Relaxed point defects in Ba3Hf2O7 (I4/mmm)

Each is one defect in a periodic cell, named by the atoms that it adds and removes. Nearby atoms may have rearranged, and its site needn't be the most stable one. Unless it was free, the lattice is the bulk crystal's, which may come from another functional.

One O vacancy (Ba27Hf18O62), relaxed in r2SCAN:
107
Lattice="12.5215 0 0 0 12.5215 0 -18.7822 -18.7822 10.9073" pbc="T T T"
Ba 4.161 4.161 0.006
Ba 8.36 4.161 0.006
O 6.261 6.261 0.003
Ba 4.161 8.36 0.006
Ba 8.36 8.36 0.006
Hf -2.092 -2.092 2.107
O 0 -2.089 2.09
Hf 2.092 -2.092 2.107
O 4.176 -2.089 2.079
Hf 6.261 -2.087 2.11
O 8.345 -2.089 2.079
O -2.089 0 2.09
O 2.089 0 2.09
O 6.261 0 2.083
Hf -2.092 2.092 2.107
O 0 2.089 2.09
Hf 2.092 2.092 2.107
O 4.176 2.089 2.079
Hf 6.261 2.087 2.11
O 8.345 2.089 2.079
O -2.089 4.176 2.079
O 2.089 4.176 2.079
O 6.261 4.177 2.093
Hf -2.087 6.261 2.11
O 0 6.261 2.083
Hf 2.087 6.261 2.11
O 4.177 6.261 2.093
Hf 6.261 6.261 2.139
O 8.345 6.261 2.093
O -2.089 8.345 2.079
O 2.089 8.345 2.079
O 6.261 8.345 2.093
Ba 0 0 3.977
Ba -4.17 -4.17 4.062
Ba 0 -4.167 4.063
Ba 4.17 -4.17 4.062
Ba -4.167 0 4.063
Ba 4.167 0 4.063
Ba -4.17 4.17 4.062
Ba 0 4.167 4.063
Ba 4.17 4.17 4.062
O -6.261 -6.261 4.196
O -2.087 -6.261 4.188
O 2.087 -6.261 4.188
O -6.261 -2.087 4.188
O -2.109 -2.109 4.179
O 2.109 -2.109 4.179
O -6.261 2.087 4.188
O -2.109 2.109 4.179
O 2.109 2.109 4.179
O -8.329 -8.329 6.716
O -4.192 -8.329 6.716
O 0 -8.315 6.718
O -8.329 -4.192 6.716
O -4.192 -4.192 6.716
O 0 -4.207 6.718
O -8.315 0 6.718
O -4.207 0 6.718
Ba -10.407 -10.407 6.849
Ba -6.261 -10.439 6.847
Ba -2.115 -10.407 6.849
Ba -10.439 -6.261 6.847
Ba -6.261 -6.261 6.846
Ba -2.083 -6.261 6.847
Ba -10.407 -2.115 6.849
Ba -6.261 -2.083 6.847
Ba -2.115 -2.115 6.849
O -12.521 -14.597 8.79
O -8.347 -14.609 8.817
O -4.175 -14.609 8.817
O -14.597 -12.521 8.79
O -10.446 -12.521 8.79
Hf -8.348 -12.521 8.794
O -6.261 -12.521 8.84
Hf -4.173 -12.521 8.794
O -12.521 -10.446 8.79
O -8.347 -10.434 8.817
O -4.175 -10.434 8.817
O -14.609 -8.347 8.817
Hf -12.521 -8.348 8.794
O -10.434 -8.347 8.817
Hf -8.344 -8.344 8.795
O -6.261 -8.348 8.829
Hf -4.177 -8.344 8.795
O -12.521 -6.261 8.84
O -8.348 -6.261 8.829
O -4.174 -6.261 8.829
O -14.609 -4.175 8.817
Hf -12.521 -4.173 8.794
O -10.434 -4.175 8.817
Hf -8.344 -4.177 8.795
O -6.261 -4.174 8.829
Hf -4.177 -4.177 8.795
Hf -12.521 -12.521 8.867
O -16.692 -16.692 10.905
O -12.521 -16.678 10.904
O -8.351 -16.692 10.905
Ba -6.261 -14.607 10.904
O -16.678 -12.521 10.904
O -8.365 -12.521 10.904
Ba -6.261 -10.436 10.904
O -16.692 -8.351 10.905
O -12.521 -8.365 10.904
O -8.351 -8.351 10.905
Ba -14.607 -6.261 10.904
Ba -10.436 -6.261 10.904
Ba -6.261 -6.261 10.904
